Relaxed structures: P4/mmm FePt(001) on Pnma CaZrO3(100)

6 cells of FePt(001) on 1 of CaZrO3(100), with [100] along [001]; the film is strained by +2.2% and −2.2% in the plane and +0.0% along its normal. The learned potential PET-MAD placed the film on the substrate, for up to three pairs of terminations. DFT then relaxed up to 6 Å on each side of the interface, with the rest of the substrate held and the rest of the film rigid, and the same atoms of each slab alone.

The interface (14 Ca, 24 Fe, 42 O, 24 Pt and 14 Zr atoms), relaxed in r2SCAN+rVV10:
118
Lattice="5.572 0 0 0 7.9986 0 0 0 48" pbc="T T F"
O 3.696 0.136 7.173
O 3.696 3.867 7.167
O 0.54 2.001 7.663
Ca 2.909 6.001 7.847
Zr 5.404 0.099 8.085
Ca 2.717 2.005 8.124
Zr 5.404 3.903 8.082
O 5.246 6 8.127
O 1.7 4.42 9.149
O 1.697 7.573 9.153
O 4.57 0.414 9.849
O 4.569 3.583 9.845
O 2.192 2 10.613
Ca 0.105 6 10.572
Zr 2.747 0.003 10.867
Zr 2.748 3.997 10.867
O 3.389 5.998 11.062
Ca 5.497 2.001 11.257
O 1.116 4.466 12.057
O 1.117 7.531 12.059
O 3.882 0.454 12.623
O 3.882 3.545 12.623
O 0.597 2 13.535
Ca 2.711 5.999 13.472
Zr 0 0 13.774
Zr 0 3.999 13.774
O 4.975 5.999 14.013
Ca 2.861 2 14.076
O 1.69 4.454 14.925
O 1.69 7.544 14.925
O 4.475 0.454 15.506
O 4.475 3.545 15.506
O 2.189 2 16.418
Ca 0.075 5.999 16.355
Zr 2.786 0 16.657
Zr 2.786 3.999 16.657
O 3.383 5.999 16.895
Ca 5.497 2 16.959
O 1.096 4.454 17.807
O 1.096 7.544 17.807
O 3.882 0.454 18.389
O 3.882 3.545 18.389
Ca 2.711 5.999 19.238
O 0.597 2 19.301
Zr 0 0 19.54
Zr 0 3.999 19.54
Ca 2.861 2 19.841
O 4.975 5.999 19.778
O 1.69 4.454 20.69
O 1.69 7.544 20.69
O 4.467 0.469 21.252
O 4.468 3.53 21.253
Ca 0.098 6.001 22.134
O 2.218 2 22.251
Zr 2.791 4.015 22.413
Zr 2.79 7.983 22.412
O 3.417 5.999 22.6
Ca 5.499 1.997 22.692
O 1.133 4.497 23.598
O 1.136 7.506 23.602
O 3.935 0.367 24.145
O 3.93 3.632 24.149
O 0.584 2.004 24.894
Ca 2.754 6.005 24.882
Ca 2.803 1.992 25.292
Zr 0.034 0.034 25.4
Zr 0.039 3.972 25.389
O 4.944 6.001 25.731
O 1.832 4.428 26.333
O 1.836 7.598 26.334
Fe 4.522 6.019 27.698
Fe 1.914 6.003 27.812
Fe 1.621 0.723 27.916
Fe 1.634 3.289 27.909
Fe 4.582 0.765 27.976
Fe 4.593 3.206 27.969
Pt 0.362 4.686 29.633
Pt 3.164 4.668 29.6
Pt 0.357 7.309 29.647
Pt 3.152 7.327 29.622
Pt 0.36 1.999 29.843
Pt 3.123 2 29.762
Fe 1.757 5.99 31.521
Fe 4.535 5.994 31.52
Fe 1.765 0.601 31.555
Fe 4.527 0.615 31.556
Fe 1.765 3.404 31.551
Fe 4.526 3.391 31.552
Pt 0.36 2 33.383
Pt 3.146 2 33.383
Pt 0.36 4.666 33.383
Pt 3.146 4.666 33.383
Pt 0.36 7.332 33.383
Pt 3.146 7.332 33.383
Fe 1.753 0.667 35.239
Fe 4.539 0.667 35.239
Fe 1.753 3.333 35.239
Fe 4.539 3.333 35.239
Fe 1.753 5.999 35.239
Fe 4.539 5.999 35.239
Pt 0.36 2 37.094
Pt 3.146 2 37.094
Pt 0.36 4.666 37.094
Pt 3.146 4.666 37.094
Pt 0.36 7.332 37.094
Pt 3.146 7.332 37.094
Fe 1.753 0.667 38.95
Fe 4.539 0.667 38.95
Fe 1.753 3.333 38.95
Fe 4.539 3.333 38.95
Fe 1.753 5.999 38.95
Fe 4.539 5.999 38.95
Pt 0.36 2 40.805
Pt 3.146 2 40.805
Pt 0.36 4.666 40.805
Pt 3.146 4.666 40.805
Pt 0.36 7.332 40.805
Pt 3.146 7.332 40.805

The strained slab of P4/mmm FePt(001) alone (24 Fe and 24 Pt atoms), relaxed in r2SCAN+rVV10:
48
Lattice="5.572 0 0 0 7.9986 0 0 0 26.88" pbc="T T F"
Fe 1.741 0.68 7
Fe 4.527 0.68 7
Fe 1.741 3.346 7
Fe 4.527 3.346 7
Fe 1.741 6.012 7
Fe 4.527 6.012 7
Pt 0.347 2.013 8.811
Pt 3.133 2.013 8.811
Pt 0.347 4.679 8.811
Pt 3.133 4.679 8.811
Pt 0.347 7.346 8.811
Pt 3.133 7.346 8.811
Fe 1.74 0.68 10.67
Fe 4.526 0.68 10.67
Fe 1.74 3.346 10.67
Fe 4.526 3.346 10.67
Fe 1.74 6.012 10.67
Fe 4.526 6.012 10.67
Pt 0.347 2.013 12.512
Pt 3.133 2.013 12.512
Pt 0.347 4.679 12.512
Pt 3.133 4.679 12.512
Pt 0.347 7.346 12.512
Pt 3.133 7.346 12.512
Fe 1.74 0.68 14.368
Fe 4.526 0.68 14.368
Fe 1.74 3.346 14.368
Fe 4.526 3.346 14.368
Fe 1.74 6.013 14.368
Fe 4.526 6.013 14.368
Pt 0.347 2.013 16.223
Pt 3.133 2.013 16.223
Pt 0.347 4.679 16.223
Pt 3.133 4.679 16.223
Pt 0.347 7.346 16.223
Pt 3.133 7.346 16.223
Fe 1.74 0.68 18.078
Fe 4.526 0.68 18.078
Fe 1.74 3.346 18.078
Fe 4.526 3.346 18.078
Fe 1.74 6.013 18.078
Fe 4.526 6.013 18.078
Pt 0.347 2.013 19.934
Pt 3.133 2.013 19.934
Pt 0.347 4.679 19.934
Pt 3.133 4.679 19.934
Pt 0.347 7.346 19.934
Pt 3.133 7.346 19.934

The interface (14 Ca, 24 Fe, 42 O, 24 Pt and 14 Zr atoms), relaxed in r2SCAN+rVV10:
118
Lattice="5.572 0 0 0 7.9986 0 0 0 48" pbc="T T F"
O 3.696 0.136 7.082
O 3.696 3.867 7.076
O 0.54 2.001 7.572
Ca 2.909 6.001 7.756
Zr 5.404 0.099 7.994
Ca 2.717 2.005 8.033
Zr 5.404 3.903 7.991
O 5.246 6 8.036
O 1.7 4.42 9.059
O 1.697 7.573 9.062
O 4.57 0.414 9.758
O 4.569 3.583 9.754
O 2.192 2 10.522
Ca 0.105 6 10.481
Zr 2.747 0.003 10.776
Zr 2.748 3.997 10.776
O 3.389 5.998 10.971
Ca 5.497 2.001 11.166
O 1.116 4.466 11.966
O 1.117 7.531 11.968
O 3.882 0.454 12.532
O 3.882 3.545 12.532
O 0.597 2 13.444
Ca 2.711 5.999 13.381
Zr 0 0 13.683
Zr 0 3.999 13.683
O 4.975 5.999 13.922
Ca 2.861 2 13.985
O 1.69 4.454 14.834
O 1.69 7.544 14.834
O 4.475 0.454 15.415
O 4.475 3.545 15.415
O 2.189 2 16.327
Ca 0.075 5.999 16.264
Zr 2.786 0 16.566
Zr 2.786 3.999 16.566
O 3.383 5.999 16.805
Ca 5.497 2 16.868
O 1.096 4.454 17.717
O 1.096 7.544 17.717
O 3.882 0.454 18.298
O 3.882 3.545 18.298
Ca 2.711 5.999 19.147
O 0.597 2 19.21
Zr 0 0 19.449
Zr 0 3.999 19.449
O 4.975 5.999 19.687
Ca 2.861 2 19.75
O 1.69 4.454 20.599
O 1.69 7.544 20.599
O 4.452 0.476 21.152
O 4.464 3.54 21.175
Ca 0.073 5.989 22.029
O 2.188 2.004 22.142
Zr 2.798 -0.001 22.325
Zr 2.795 4 22.332
O 3.381 6.001 22.544
Ca 5.476 1.99 22.638
O 1.062 7.554 23.44
O 1.082 4.452 23.488
O 3.949 0.446 24.017
O 3.91 3.596 24.066
O 0.49 2.011 24.922
Ca 2.794 5.98 24.873
Zr 0.063 4.022 25.241
Zr 0.079 7.973 25.211
Ca 2.766 1.982 25.332
O 5.009 6 25.398
O 1.95 7.824 25.94
O 1.897 4.253 26.102
Pt 4.584 3.028 27.939
Pt 4.646 5.71 27.894
Pt 1.815 0.338 28.009
Pt 4.586 0.383 27.996
Pt 1.797 3.022 28.006
Pt 1.857 5.684 27.963
Fe 0.447 1.691 29.734
Fe 0.399 4.416 29.746
Fe 3.249 4.417 29.732
Fe 0.43 6.975 29.743
Fe 3.214 6.959 29.747
Fe 3.139 1.698 29.755
Pt 4.593 0.36 31.547
Pt 1.808 0.357 31.618
Pt 1.808 3.034 31.598
Pt 4.595 3.024 31.564
Pt 1.816 5.691 31.615
Pt 4.603 5.694 31.639
Fe 0.418 1.693 33.435
Fe 3.204 1.693 33.435
Fe 0.418 4.359 33.435
Fe 3.204 4.359 33.435
Fe 0.418 7.026 33.435
Fe 3.204 7.026 33.435
Pt 1.811 0.36 35.29
Pt 4.597 0.36 35.29
Pt 1.811 3.026 35.29
Pt 4.597 3.026 35.29
Pt 1.811 5.692 35.29
Pt 4.597 5.692 35.29
Fe 0.418 1.693 37.146
Fe 3.204 1.693 37.146
Fe 0.418 4.359 37.146
Fe 3.204 4.359 37.146
Fe 0.418 7.026 37.146
Fe 3.204 7.026 37.146
Pt 1.811 0.36 39.001
Pt 4.597 0.36 39.001
Pt 1.811 3.026 39.001
Pt 4.597 3.026 39.001
Pt 1.811 5.692 39.001
Pt 4.597 5.692 39.001
Fe 0.418 1.693 40.856
Fe 3.204 1.693 40.856
Fe 0.418 4.359 40.856
Fe 3.204 4.359 40.856
Fe 0.418 7.026 40.856
Fe 3.204 7.026 40.856

The strained slab of P4/mmm FePt(001) alone (24 Fe and 24 Pt atoms), relaxed in r2SCAN+rVV10:
48
Lattice="5.572 0 0 0 7.9986 0 0 0 26.88" pbc="T T F"
Pt 1.775 0.355 7.03
Pt 4.561 0.355 7.03
Pt 1.775 3.021 7.03
Pt 4.561 3.021 7.03
Pt 1.775 5.687 7.03
Pt 4.561 5.687 7.03
Fe 0.382 1.688 8.802
Fe 3.168 1.688 8.802
Fe 0.382 4.354 8.802
Fe 3.168 4.354 8.802
Fe 0.382 7.02 8.802
Fe 3.168 7.02 8.802
Pt 1.775 0.355 10.675
Pt 4.561 0.355 10.675
Pt 1.775 3.021 10.675
Pt 4.561 3.021 10.675
Pt 1.775 5.687 10.675
Pt 4.561 5.687 10.675
Fe 0.382 1.688 12.512
Fe 3.168 1.688 12.512
Fe 0.382 4.354 12.512
Fe 3.168 4.354 12.512
Fe 0.382 7.02 12.512
Fe 3.168 7.02 12.512
Pt 1.776 0.355 14.368
Pt 4.561 0.355 14.368
Pt 1.776 3.021 14.368
Pt 4.561 3.021 14.368
Pt 1.776 5.687 14.368
Pt 4.561 5.687 14.368
Fe 0.382 1.688 16.223
Fe 3.168 1.688 16.223
Fe 0.382 4.354 16.223
Fe 3.168 4.354 16.223
Fe 0.382 7.02 16.223
Fe 3.168 7.02 16.223
Pt 1.776 0.355 18.078
Pt 4.561 0.355 18.078
Pt 1.776 3.021 18.078
Pt 4.561 3.021 18.078
Pt 1.776 5.687 18.078
Pt 4.561 5.687 18.078
Fe 0.382 1.688 19.934
Fe 3.168 1.688 19.934
Fe 0.382 4.354 19.934
Fe 3.168 4.354 19.934
Fe 0.382 7.02 19.934
Fe 3.168 7.02 19.934
